Relaxed structures from a DFT study of an adlayer of CO on Si-terminated Mo3Si(110)

They can include metastable forms and reference structures, such as a clean host or a free molecule. Learned potentials proposed many of the starting structures, and made any amorphous part.

A slab (CMo48OSi24), relaxed in rev-vdW-DF2 with the first 32 atoms held:
74
Lattice="11.9807 0 0 -3.9936 11.2955 0 0 0 22.5" pbc="T T F"
Si 5.99 0 6
Si 9.984 1.412 6
Si 1.997 2.824 6
Si 5.99 4.236 6
Si -1.997 5.648 6
Si 1.997 7.06 6
Si 5.99 8.472 6
Si -1.997 9.884 6
Mo 0.499 0.706 6.865
Mo 3.494 0.706 6.865
Mo -0.499 3.53 6.865
Mo 8.486 3.53 6.865
Mo 4.493 6.354 6.865
Mo 7.488 6.354 6.865
Mo 0.499 9.178 6.865
Mo 3.494 9.178 6.865
Mo 7.987 0.706 7.729
Mo 5.99 2.118 7.729
Mo 3.994 3.53 7.729
Mo 1.997 4.942 7.729
Mo 0 6.354 7.729
Mo -1.997 7.766 7.729
Mo 7.987 9.178 7.729
Mo 5.99 10.589 7.729
Mo 1.498 2.118 8.594
Mo 10.483 2.118 8.594
Mo 6.489 4.942 8.594
Mo 9.485 4.942 8.594
Mo 2.496 7.766 8.594
Mo 5.491 7.766 8.594
Mo -1.498 10.589 8.594
Mo 1.498 10.589 8.594
Si 0.01 0.012 9.435
Si 3.985 1.4 9.431
Si 7.996 2.836 9.433
Si -0.014 4.229 9.441
Si 4.002 5.66 9.433
Si 7.983 7.054 9.441
Si 0.008 8.485 9.435
Si 3.992 9.868 9.442
Mo 9.425 0.618 10.316
Mo 6.553 0.79 10.316
Mo 5.428 3.44 10.318
Mo 2.554 3.617 10.316
Mo 1.435 6.268 10.316
Mo -1.467 6.449 10.32
Mo -2.554 9.095 10.307
Mo 6.569 9.238 10.32
Mo 2.003 0.714 11.158
Mo 0.002 2.127 11.159
Mo 9.98 3.528 11.163
Mo 7.977 4.933 11.161
Mo 5.985 6.341 11.16
Mo 3.994 7.761 11.163
Mo 2.005 9.182 11.159
Mo 0.006 10.598 11.158
Mo 4.444 2.049 12.099
Mo 7.531 2.178 12.108
Mo 0.452 4.887 12.112
Mo 3.536 5.003 12.108
Mo -0.435 7.854 12.066
Mo 4.456 10.527 12.113
Mo 7.55 10.68 12.066
Mo 8.397 7.64 12.27
Si 6.043 0.064 12.687
Si 9.94 1.349 12.686
Si 2.039 2.895 12.687
Si 5.943 4.17 12.689
Si -1.945 5.702 12.688
Si 1.952 6.998 12.686
Si 6.024 8.539 12.688
Si -2.053 9.805 12.664
C 8.43 7.691 14.292
O 8.434 7.699 15.449

A slab (CMo48OSi24), relaxed in rev-vdW-DF2 with the first 32 atoms held:
74
Lattice="11.9807 0 0 -3.9936 11.2955 0 0 0 22.5" pbc="T T F"
Si 5.99 0 6
Si 9.984 1.412 6
Si 1.997 2.824 6
Si 5.99 4.236 6
Si -1.997 5.648 6
Si 1.997 7.06 6
Si 5.99 8.472 6
Si -1.997 9.884 6
Mo 0.499 0.706 6.865
Mo 3.494 0.706 6.865
Mo -0.499 3.53 6.865
Mo 8.486 3.53 6.865
Mo 4.493 6.354 6.865
Mo 7.488 6.354 6.865
Mo 0.499 9.178 6.865
Mo 3.494 9.178 6.865
Mo 7.987 0.706 7.729
Mo 5.99 2.118 7.729
Mo 3.994 3.53 7.729
Mo 1.997 4.942 7.729
Mo 0 6.354 7.729
Mo -1.997 7.766 7.729
Mo 7.987 9.178 7.729
Mo 5.99 10.589 7.729
Mo 1.498 2.118 8.594
Mo 10.483 2.118 8.594
Mo 6.489 4.942 8.594
Mo 9.485 4.942 8.594
Mo 2.496 7.766 8.594
Mo 5.491 7.766 8.594
Mo -1.498 10.589 8.594
Mo 1.498 10.589 8.594
Si 0.007 0.011 9.431
Si 3.988 1.4 9.436
Si 7.995 2.834 9.429
Si -0.01 4.225 9.432
Si 4 5.66 9.438
Si 7.975 7.048 9.432
Si 0.032 8.493 9.465
Si 3.961 9.858 9.464
Mo 9.426 0.616 10.312
Mo 6.546 0.778 10.317
Mo 5.434 3.442 10.32
Mo 2.557 3.606 10.316
Mo 1.437 6.274 10.318
Mo -1.441 6.444 10.311
Mo -2.555 9.092 10.315
Mo 6.544 9.261 10.317
Mo 1.985 0.72 11.153
Mo -0.007 2.118 11.161
Mo 9.986 3.534 11.15
Mo 7.989 4.951 11.154
Mo 5.988 6.349 11.155
Mo 4.01 7.765 11.171
Mo -0.046 10.61 11.152
Mo 1.969 9.175 11.366
Mo 4.436 2.057 12.115
Mo 7.572 2.232 12.093
Mo 0.432 4.849 12.103
Mo 3.575 4.966 12.107
Mo 8.43 7.701 12.102
Mo -0.494 7.815 12.118
Mo 4.482 10.553 12.121
Mo 7.529 10.657 12.101
Si 6.091 0.194 12.701
Si 9.943 1.36 12.685
Si 2.036 2.884 12.688
Si 5.963 4.167 12.693
Si -1.965 5.703 12.683
Si 1.994 6.835 12.684
Si 6.037 8.535 12.694
Si -2.078 9.829 12.689
C 1.298 9.156 13.274
O 0.981 9.172 14.42

A slab (C4Mo48O4Si24), relaxed in rev-vdW-DF2 with the first 32 atoms held:
80
Lattice="11.9807 0 0 -3.9936 11.2955 0 0 0 22.5" pbc="T T F"
Si 5.99 0 6
Si 9.984 1.412 6
Si 1.997 2.824 6
Si 5.99 4.236 6
Si -1.997 5.648 6
Si 1.997 7.06 6
Si 5.99 8.472 6
Si -1.997 9.884 6
Mo 0.499 0.706 6.865
Mo 3.494 0.706 6.865
Mo -0.499 3.53 6.865
Mo 8.486 3.53 6.865
Mo 4.493 6.354 6.865
Mo 7.488 6.354 6.865
Mo 0.499 9.178 6.865
Mo 3.494 9.178 6.865
Mo 7.987 0.706 7.729
Mo 5.99 2.118 7.729
Mo 3.994 3.53 7.729
Mo 1.997 4.942 7.729
Mo 0 6.354 7.729
Mo -1.997 7.766 7.729
Mo 7.987 9.178 7.729
Mo 5.99 10.589 7.729
Mo 1.498 2.118 8.594
Mo 10.483 2.118 8.594
Mo 6.489 4.942 8.594
Mo 9.485 4.942 8.594
Mo 2.496 7.766 8.594
Mo 5.491 7.766 8.594
Mo -1.498 10.589 8.594
Mo 1.498 10.589 8.594
Si -0.004 0.014 9.428
Si 3.996 1.403 9.438
Si 7.985 2.833 9.438
Si 0.004 4.222 9.428
Si 4.003 5.643 9.437
Si 7.975 7.057 9.426
Si 0.013 8.474 9.425
Si 3.984 9.888 9.437
Mo 9.388 0.656 10.313
Mo 6.53 0.781 10.321
Mo 5.45 3.455 10.321
Mo 2.593 3.579 10.313
Mo 1.471 6.245 10.316
Mo -1.432 6.446 10.312
Mo -2.561 9.086 10.312
Mo 6.516 9.287 10.316
Mo 1.988 0.684 11.148
Mo 9.993 3.551 11.148
Mo 3.994 7.766 11.148
Mo 0 2.118 11.156
Mo 8.004 4.972 11.152
Mo 5.999 6.373 11.16
Mo 1.988 9.158 11.16
Mo -0.017 10.56 11.152
Mo 0.438 4.848 12.068
Mo 8.442 7.716 12.115
Mo -0.455 7.815 12.115
Mo 7.549 10.683 12.068
Mo 4.395 1.969 12.237
Mo 7.586 2.267 12.237
Mo 3.59 5.074 12.265
Mo 4.397 10.458 12.265
Si 6.033 0.056 12.663
Si 9.94 1.331 12.66
Si 2.041 2.905 12.66
Si 5.948 4.18 12.663
Si -1.949 5.717 12.688
Si 1.944 7.001 12.683
Si 6.044 8.531 12.683
Si -2.044 9.814 12.688
C 4.373 1.969 14.261
C 7.61 2.267 14.261
C 3.461 5.095 14.287
C 4.525 10.436 14.287
O 4.349 1.957 15.416
O 7.636 2.279 15.416
O 3.41 5.119 15.441
O 4.575 10.413 15.441

A slab (C4Mo48O4Si24), relaxed in rev-vdW-DF2 with the first 32 atoms held:
80
Lattice="11.9807 0 0 -3.9936 11.2955 0 0 0 22.5" pbc="T T F"
Si 5.99 0 6
Si 9.984 1.412 6
Si 1.997 2.824 6
Si 5.99 4.236 6
Si -1.997 5.648 6
Si 1.997 7.06 6
Si 5.99 8.472 6
Si -1.997 9.884 6
Mo 0.499 0.706 6.865
Mo 3.494 0.706 6.865
Mo -0.499 3.53 6.865
Mo 8.486 3.53 6.865
Mo 4.493 6.354 6.865
Mo 7.488 6.354 6.865
Mo 0.499 9.178 6.865
Mo 3.494 9.178 6.865
Mo 7.987 0.706 7.729
Mo 5.99 2.118 7.729
Mo 3.994 3.53 7.729
Mo 1.997 4.942 7.729
Mo 0 6.354 7.729
Mo -1.997 7.766 7.729
Mo 7.987 9.178 7.729
Mo 5.99 10.589 7.729
Mo 1.498 2.118 8.594
Mo 10.483 2.118 8.594
Mo 6.489 4.942 8.594
Mo 9.485 4.942 8.594
Mo 2.496 7.766 8.594
Mo 5.491 7.766 8.594
Mo -1.498 10.589 8.594
Mo 1.498 10.589 8.594
Si 0.001 0.001 9.425
Si 3.986 1.415 9.438
Si 7.988 2.833 9.44
Si 0.005 4.23 9.438
Si 3.998 5.654 9.429
Si 7.987 7.049 9.428
Si 0.009 8.476 9.44
Si 3.984 9.88 9.428
Mo 9.447 0.608 10.317
Mo 6.516 0.813 10.315
Mo 5.399 3.479 10.312
Mo 2.546 3.6 10.321
Mo 1.48 6.25 10.312
Mo -1.406 6.415 10.315
Mo -2.576 9.109 10.317
Mo 6.553 9.267 10.304
Mo 6.004 6.371 11.146
Mo 4.005 7.784 11.146
Mo 1.986 0.696 11.153
Mo -0.005 2.104 11.153
Mo 9.987 3.521 11.154
Mo 7.995 4.944 11.156
Mo 1.996 9.185 11.156
Mo -0.01 10.59 11.154
Mo 7.552 2.199 12.081
Mo 8.435 7.674 12.07
Mo -0.444 7.853 12.081
Mo 4.423 10.51 12.07
Mo 3.605 5.098 12.215
Mo 4.395 1.992 12.263
Mo 0.413 4.808 12.263
Mo 7.576 10.714 12.27
Si 6.042 0.06 12.683
Si 9.927 1.358 12.691
Si 2.041 2.886 12.671
Si 5.958 4.148 12.661
Si -1.957 5.716 12.683
Si 1.925 7 12.661
Si 6.052 8.559 12.666
Si -2.029 9.812 12.691
C 3.641 5.148 14.241
C 4.486 1.993 14.287
C 0.385 4.893 14.287
C 7.527 10.643 14.296
O 4.518 1.981 15.442
O 0.364 4.918 15.442
O 3.673 5.193 15.395
O 7.515 10.626 15.451

A slab (C4Mo48O4Si24), relaxed in rev-vdW-DF2 with the first 32 atoms held:
80
Lattice="11.9807 0 0 -3.9936 11.2955 0 0 0 22.5" pbc="T T F"
Si 5.99 0 6
Si 9.984 1.412 6
Si 1.997 2.824 6
Si 5.99 4.236 6
Si -1.997 5.648 6
Si 1.997 7.06 6
Si 5.99 8.472 6
Si -1.997 9.884 6
Mo 0.499 0.706 6.865
Mo 3.494 0.706 6.865
Mo -0.499 3.53 6.865
Mo 8.486 3.53 6.865
Mo 4.493 6.354 6.865
Mo 7.488 6.354 6.865
Mo 0.499 9.178 6.865
Mo 3.494 9.178 6.865
Mo 7.987 0.706 7.729
Mo 5.99 2.118 7.729
Mo 3.994 3.53 7.729
Mo 1.997 4.942 7.729
Mo 0 6.354 7.729
Mo -1.997 7.766 7.729
Mo 7.987 9.178 7.729
Mo 5.99 10.589 7.729
Mo 1.498 2.118 8.594
Mo 10.483 2.118 8.594
Mo 6.489 4.942 8.594
Mo 9.485 4.942 8.594
Mo 2.496 7.766 8.594
Mo 5.491 7.766 8.594
Mo -1.498 10.589 8.594
Mo 1.498 10.589 8.594
Si 0.003 0.003 9.429
Si 3.991 1.409 9.429
Si 7.991 2.83 9.441
Si -0.004 4.23 9.441
Si 3.996 5.651 9.429
Si 7.984 7.057 9.429
Si 0.004 8.478 9.441
Si 3.989 9.878 9.441
Mo 9.455 0.603 10.316
Mo 6.52 0.809 10.316
Mo 5.407 3.473 10.311
Mo 2.58 3.587 10.311
Mo 1.468 6.251 10.316
Mo -1.468 6.456 10.316
Mo -2.58 9.12 10.311
Mo 6.574 9.235 10.311
Mo 1.997 0.706 11.15
Mo 0.006 2.121 11.152
Mo 9.984 3.53 11.154
Mo 7.982 4.939 11.152
Mo 5.99 6.354 11.15
Mo 3.999 7.768 11.152
Mo 1.997 9.178 11.154
Mo -0.005 10.587 11.152
Mo 7.552 2.196 12.082
Mo 0.435 4.864 12.082
Mo -0.435 7.844 12.082
Mo 4.429 10.511 12.082
Mo 4.394 1.978 12.242
Mo 3.593 5.082 12.242
Mo 8.387 7.626 12.242
Mo 7.587 10.729 12.242
Si 6.048 0.053 12.684
Si 9.926 1.359 12.684
Si 2.035 2.918 12.672
Si 5.952 4.142 12.672
Si -1.939 5.701 12.684
Si 1.939 7.007 12.684
Si 6.029 8.566 12.672
Si -2.035 9.79 12.672
C 4.433 1.95 14.268
C 3.555 5.109 14.268
C 8.426 7.598 14.268
C 7.548 10.757 14.268
O 4.431 1.92 15.423
O 3.557 5.14 15.423
O 8.424 7.567 15.423
O 7.55 10.788 15.423

A slab (C8Mo48O8Si24), relaxed in rev-vdW-DF2 with the first 32 atoms held:
88
Lattice="11.9807 0 0 -3.9936 11.2955 0 0 0 22.5" pbc="T T F"
Si 5.99 0 6
Si 9.984 1.412 6
Si 1.997 2.824 6
Si 5.99 4.236 6
Si -1.997 5.648 6
Si 1.997 7.06 6
Si 5.99 8.472 6
Si -1.997 9.884 6
Mo 0.499 0.706 6.865
Mo 3.494 0.706 6.865
Mo -0.499 3.53 6.865
Mo 8.486 3.53 6.865
Mo 4.493 6.354 6.865
Mo 7.488 6.354 6.865
Mo 0.499 9.178 6.865
Mo 3.494 9.178 6.865
Mo 7.987 0.706 7.729
Mo 5.99 2.118 7.729
Mo 3.994 3.53 7.729
Mo 1.997 4.942 7.729
Mo 0 6.354 7.729
Mo -1.997 7.766 7.729
Mo 7.987 9.178 7.729
Mo 5.99 10.589 7.729
Mo 1.498 2.118 8.594
Mo 10.483 2.118 8.594
Mo 6.489 4.942 8.594
Mo 9.485 4.942 8.594
Mo 2.496 7.766 8.594
Mo 5.491 7.766 8.594
Mo -1.498 10.589 8.594
Mo 1.498 10.589 8.594
Si 3.996 1.414 9.425
Si 7.986 2.822 9.425
Si 0.002 4.238 9.425
Si 3.993 5.646 9.425
Si 7.989 7.062 9.425
Si -0.001 8.469 9.425
Si 3.995 9.886 9.425
Si 7.986 11.293 9.425
Mo 9.432 0.629 10.318
Mo 6.545 0.781 10.319
Mo 5.439 3.453 10.319
Mo 2.551 3.605 10.318
Mo 1.445 6.277 10.318
Mo -1.442 6.429 10.319
Mo -2.548 9.101 10.319
Mo 6.545 9.253 10.318
Mo 1.999 0.705 11.14
Mo 0.002 2.118 11.139
Mo 9.986 3.529 11.14
Mo 7.989 4.941 11.14
Mo 5.992 6.353 11.14
Mo 3.995 7.765 11.139
Mo 1.998 9.177 11.14
Mo 0.002 10.589 11.14
Mo 4.392 1.971 12.252
Mo 7.594 2.262 12.251
Mo 0.399 4.793 12.251
Mo 3.602 5.088 12.25
Mo 8.386 7.618 12.252
Mo -0.393 7.91 12.251
Mo 4.393 10.441 12.251
Mo 7.595 10.735 12.25
Si 6.036 0.059 12.658
Si 9.944 1.35 12.657
Si 2.043 2.883 12.658
Si 5.951 4.173 12.658
Si -1.951 5.707 12.658
Si 1.957 6.997 12.657
Si 6.037 8.531 12.658
Si -2.036 9.821 12.658
C 4.406 1.975 14.277
C 7.602 2.243 14.277
C 0.418 4.789 14.277
C 3.614 5.086 14.276
C 8.4 7.623 14.277
C -0.385 7.892 14.277
C 4.413 10.437 14.277
C 7.609 10.734 14.276
O 4.4 1.958 15.432
O 7.619 2.252 15.431
O 0.414 4.767 15.431
O 3.638 5.108 15.43
O 8.395 7.606 15.432
O -0.366 7.901 15.431
O 4.41 10.415 15.431
O 7.633 10.756 15.43

A slab (C8Mo48O8Si24), relaxed in rev-vdW-DF2 with the first 32 atoms held:
88
Lattice="11.9807 0 0 -3.9936 11.2955 0 0 0 22.5" pbc="T T F"
Si 5.99 0 6
Si 9.984 1.412 6
Si 1.997 2.824 6
Si 5.99 4.236 6
Si -1.997 5.648 6
Si 1.997 7.06 6
Si 5.99 8.472 6
Si -1.997 9.884 6
Mo 0.499 0.706 6.865
Mo 3.494 0.706 6.865
Mo -0.499 3.53 6.865
Mo 8.486 3.53 6.865
Mo 4.493 6.354 6.865
Mo 7.488 6.354 6.865
Mo 0.499 9.178 6.865
Mo 3.494 9.178 6.865
Mo 7.987 0.706 7.729
Mo 5.99 2.118 7.729
Mo 3.994 3.53 7.729
Mo 1.997 4.942 7.729
Mo 0 6.354 7.729
Mo -1.997 7.766 7.729
Mo 7.987 9.178 7.729
Mo 5.99 10.589 7.729
Mo 1.498 2.118 8.594
Mo 10.483 2.118 8.594
Mo 6.489 4.942 8.594
Mo 9.485 4.942 8.594
Mo 2.496 7.766 8.594
Mo 5.491 7.766 8.594
Mo -1.498 10.589 8.594
Mo 1.498 10.589 8.594
Si 0.013 0.018 9.455
Si 3.981 1.394 9.455
Si 8 2.842 9.455
Si -0.013 4.218 9.455
Si 4.006 5.666 9.455
Si 7.974 7.041 9.455
Si 0.013 8.49 9.455
Si 3.981 9.866 9.455
Mo 9.436 0.637 10.305
Mo 6.538 0.775 10.304
Mo 5.443 3.461 10.304
Mo 2.545 3.599 10.305
Mo 1.449 6.285 10.305
Mo -1.448 6.423 10.304
Mo -2.545 9.109 10.305
Mo 6.538 9.246 10.305
Mo 1.997 0.706 11.17
Mo 0 2.118 11.17
Mo 9.984 3.53 11.169
Mo 7.987 4.942 11.169
Mo 5.99 6.354 11.169
Mo 3.994 7.766 11.17
Mo 1.997 9.178 11.169
Mo 0 10.59 11.169
Mo 4.475 2.092 12.064
Mo 7.507 2.145 12.063
Mo 0.481 4.916 12.064
Mo 3.513 4.968 12.066
Mo 8.467 7.739 12.065
Mo -0.48 7.793 12.062
Mo 4.475 10.563 12.066
Mo 7.505 10.614 12.066
Si 6.02 0.037 12.764
Si 9.955 1.373 12.765
Si 2.023 2.864 12.765
Si 5.959 4.198 12.766
Si -1.972 5.688 12.764
Si 1.972 7.019 12.765
Si 6.02 8.512 12.767
Si -2.024 9.845 12.765
C 10.258 1.785 14.537
C 1.755 2.435 14.538
C 6.319 4.573 14.534
C 9.785 5.285 14.549
C 2.198 7.474 14.538
C 5.689 8.057 14.523
C -1.739 10.228 14.545
C 1.715 10.983 14.547
O 5.496 7.793 15.632
O 10.426 2.009 15.658
O 1.614 2.198 15.66
O 6.532 4.769 15.653
O 9.681 5.07 15.679
O 2.305 7.732 15.659
O -1.586 10.43 15.672
O 1.543 10.81 15.677

A slab (C9Mo48O9Si24), relaxed in rev-vdW-DF2 with the first 32 atoms held:
90
Lattice="11.9807 0 0 -3.9936 11.2955 0 0 0 22.5" pbc="T T F"
Si 5.99 0 6
Si 9.984 1.412 6
Si 1.997 2.824 6
Si 5.99 4.236 6
Si -1.997 5.648 6
Si 1.997 7.06 6
Si 5.99 8.472 6
Si -1.997 9.884 6
Mo 0.499 0.706 6.865
Mo 3.494 0.706 6.865
Mo -0.499 3.53 6.865
Mo 8.486 3.53 6.865
Mo 4.493 6.354 6.865
Mo 7.488 6.354 6.865
Mo 0.499 9.178 6.865
Mo 3.494 9.178 6.865
Mo 7.987 0.706 7.729
Mo 5.99 2.118 7.729
Mo 3.994 3.53 7.729
Mo 1.997 4.942 7.729
Mo 0 6.354 7.729
Mo -1.997 7.766 7.729
Mo 7.987 9.178 7.729
Mo 5.99 10.589 7.729
Mo 1.498 2.118 8.594
Mo 10.483 2.118 8.594
Mo 6.489 4.942 8.594
Mo 9.485 4.942 8.594
Mo 2.496 7.766 8.594
Mo 5.491 7.766 8.594
Mo -1.498 10.589 8.594
Mo 1.498 10.589 8.594
Si 0 0.001 9.429
Si 3.994 1.412 9.431
Si 7.983 2.823 9.426
Si 0.003 4.237 9.424
Si 3.994 5.644 9.426
Si 7.991 7.065 9.432
Si 0.001 8.472 9.429
Si 3.993 9.887 9.424
Mo 9.421 0.635 10.316
Mo 6.536 0.783 10.321
Mo 5.436 3.452 10.324
Mo 2.553 3.599 10.32
Mo 1.452 6.271 10.316
Mo -1.448 6.426 10.309
Mo -2.548 9.103 10.315
Mo 6.541 9.248 10.31
Mo 1.997 0.706 11.147
Mo -0.001 2.116 11.136
Mo 9.984 3.532 11.137
Mo 7.986 4.944 11.141
Mo 5.993 6.354 11.141
Mo 3.996 7.766 11.137
Mo 1.996 9.176 11.136
Mo 0 10.59 11.147
Mo 0.394 4.789 12.243
Mo -0.382 7.893 12.227
Mo 4.384 10.44 12.244
Mo 7.57 10.743 12.227
Mo 4.395 1.979 12.267
Mo 7.594 2.267 12.254
Mo 3.599 5.092 12.255
Mo 8.4 7.643 12.263
Si 6.036 0.065 12.66
Si 9.939 1.361 12.652
Si 2.044 2.888 12.66
Si 5.953 4.183 12.66
Si -1.953 5.712 12.652
Si 1.964 7.001 12.652
Si 6.037 8.534 12.653
Si -2.012 9.862 12.718
C -0.37 7.787 14.239
C 7.473 10.72 14.239
C 4.448 2.053 14.286
C 7.614 2.269 14.279
C 0.401 4.738 14.269
C 3.591 5.109 14.28
C 8.374 7.606 14.288
C 4.339 10.434 14.269
C -1.578 10.462 14.451
O 4.47 2.083 15.441
O 7.643 2.293 15.433
O 0.385 4.682 15.422
O 3.602 5.143 15.434
O 8.357 7.582 15.443
O -0.351 7.748 15.397
O 4.296 10.404 15.423
O 7.436 10.726 15.397
O -1.311 10.824 15.504

A slab (C9Mo48O9Si24), relaxed in rev-vdW-DF2 with the first 32 atoms held:
90
Lattice="11.9807 0 0 -3.9936 11.2955 0 0 0 22.5" pbc="T T F"
Si 5.99 0 6
Si 9.984 1.412 6
Si 1.997 2.824 6
Si 5.99 4.236 6
Si -1.997 5.648 6
Si 1.997 7.06 6
Si 5.99 8.472 6
Si -1.997 9.884 6
Mo 0.499 0.706 6.865
Mo 3.494 0.706 6.865
Mo -0.499 3.53 6.865
Mo 8.486 3.53 6.865
Mo 4.493 6.354 6.865
Mo 7.488 6.354 6.865
Mo 0.499 9.178 6.865
Mo 3.494 9.178 6.865
Mo 7.987 0.706 7.729
Mo 5.99 2.118 7.729
Mo 3.994 3.53 7.729
Mo 1.997 4.942 7.729
Mo 0 6.354 7.729
Mo -1.997 7.766 7.729
Mo 7.987 9.178 7.729
Mo 5.99 10.589 7.729
Mo 1.498 2.118 8.594
Mo 10.483 2.118 8.594
Mo 6.489 4.942 8.594
Mo 9.485 4.942 8.594
Mo 2.496 7.766 8.594
Mo 5.491 7.766 8.594
Mo -1.498 10.589 8.594
Mo 1.498 10.589 8.594
Si 7.987 2.814 9.417
Si 0.006 4.236 9.428
Si 3.987 5.643 9.418
Si 7.993 7.064 9.419
Si -0.006 8.472 9.428
Si 3.992 9.893 9.418
Si 0.026 0.015 9.463
Si 3.967 1.397 9.462
Mo 9.438 0.628 10.326
Mo 6.535 0.783 10.326
Mo 5.445 3.452 10.304
Mo 2.554 3.59 10.32
Mo 1.441 6.285 10.316
Mo -1.442 6.423 10.316
Mo -2.555 9.118 10.319
Mo 6.536 9.256 10.304
Mo 9.986 3.533 11.124
Mo 7.99 4.932 11.132
Mo 5.99 6.354 11.118
Mo 3.989 7.776 11.131
Mo 1.993 9.175 11.125
Mo -0.017 2.124 11.156
Mo 0.013 10.584 11.158
Mo 1.995 0.706 11.431
Mo 7.616 2.267 12.241
Mo 3.631 5.146 12.245
Mo 8.351 7.562 12.244
Mo 4.364 10.439 12.241
Mo 4.457 2.029 12.27
Mo 0.39 4.815 12.253
Mo -0.392 7.891 12.254
Mo 7.523 10.676 12.272
Si 5.972 4.192 12.645
Si 6.008 8.514 12.645
Si 6.021 0.059 12.67
Si 9.952 1.351 12.67
Si 2.11 3.053 12.676
Si -1.955 5.693 12.651
Si 1.954 7.014 12.651
Si -2.108 9.656 12.676
C 1.974 0.711 13.446
C 4.552 2.145 14.286
C 7.697 2.275 14.266
C 0.395 4.806 14.279
C 3.638 5.223 14.269
C 8.345 7.487 14.268
C -0.395 7.902 14.281
C 4.285 10.433 14.267
C 7.428 10.552 14.287
O 1.97 0.717 14.623
O 4.609 2.204 15.437
O 7.76 2.312 15.418
O 0.388 4.787 15.433
O 3.66 5.29 15.421
O 8.324 7.422 15.42
O -0.388 7.922 15.435
O 4.225 10.398 15.419
O 7.374 10.489 15.438

A slab (C10Mo48O10Si24), relaxed in rev-vdW-DF2 with the first 32 atoms held:
92
Lattice="11.9807 0 0 -3.9936 11.2955 0 0 0 22.5" pbc="T T F"
Si 5.99 0 6
Si 9.984 1.412 6
Si 1.997 2.824 6
Si 5.99 4.236 6
Si -1.997 5.648 6
Si 1.997 7.06 6
Si 5.99 8.472 6
Si -1.997 9.884 6
Mo 0.499 0.706 6.865
Mo 3.494 0.706 6.865
Mo -0.499 3.53 6.865
Mo 8.486 3.53 6.865
Mo 4.493 6.354 6.865
Mo 7.488 6.354 6.865
Mo 0.499 9.178 6.865
Mo 3.494 9.178 6.865
Mo 7.987 0.706 7.729
Mo 5.99 2.118 7.729
Mo 3.994 3.53 7.729
Mo 1.997 4.942 7.729
Mo 0 6.354 7.729
Mo -1.997 7.766 7.729
Mo 7.987 9.178 7.729
Mo 5.99 10.589 7.729
Mo 1.498 2.118 8.594
Mo 10.483 2.118 8.594
Mo 6.489 4.942 8.594
Mo 9.485 4.942 8.594
Mo 2.496 7.766 8.594
Mo 5.491 7.766 8.594
Mo -1.498 10.589 8.594
Mo 1.498 10.589 8.594
Si 0.002 -0.001 9.429
Si 3.997 1.416 9.436
Si 7.986 2.825 9.429
Si 0.001 4.238 9.422
Si 3.995 5.647 9.429
Si 7.99 7.064 9.436
Si -0.001 8.473 9.429
Si 3.995 9.886 9.422
Mo 9.43 0.628 10.314
Mo 6.532 0.78 10.313
Mo 5.438 3.454 10.321
Mo 2.551 3.595 10.313
Mo 1.442 6.276 10.314
Mo -1.455 6.428 10.313
Mo -2.549 9.102 10.321
Mo 6.545 9.242 10.313
Mo 2.001 0.708 11.147
Mo 0.002 2.118 11.134
Mo 9.983 3.531 11.134
Mo 7.987 4.946 11.147
Mo 5.994 6.356 11.147
Mo 3.995 7.766 11.134
Mo 1.996 9.179 11.134
Mo 0 10.594 11.147
Mo 7.608 2.249 12.231
Mo 0.39 4.787 12.238
Mo 3.578 5.099 12.23
Mo -0.379 7.896 12.231
Mo 4.383 10.434 12.238
Mo 7.572 10.747 12.23
Mo 4.411 2.002 12.281
Mo 8.405 7.65 12.281
Si 9.95 1.365 12.645
Si 1.963 7.012 12.645
Si 6.037 0.069 12.656
Si 2.047 2.89 12.656
Si 5.979 4.22 12.719
Si -1.951 5.717 12.656
Si 6.041 8.538 12.656
Si -2.008 9.868 12.719
C 7.645 2.152 14.243
C 3.481 5.104 14.242
C -0.342 7.799 14.243
C 7.475 10.752 14.242
C 4.444 2.051 14.3
C 0.355 4.729 14.262
C 8.438 7.699 14.3
C 4.348 10.377 14.262
C 6.41 4.82 14.454
C -1.577 10.467 14.454
O 7.681 2.12 15.4
O 0.313 4.667 15.415
O 3.444 5.129 15.4
O -0.307 7.767 15.4
O 4.307 10.315 15.415
O 7.437 10.778 15.4
O 4.472 2.092 15.456
O 6.686 5.19 15.502
O 8.466 7.741 15.456
O -1.301 10.835 15.503
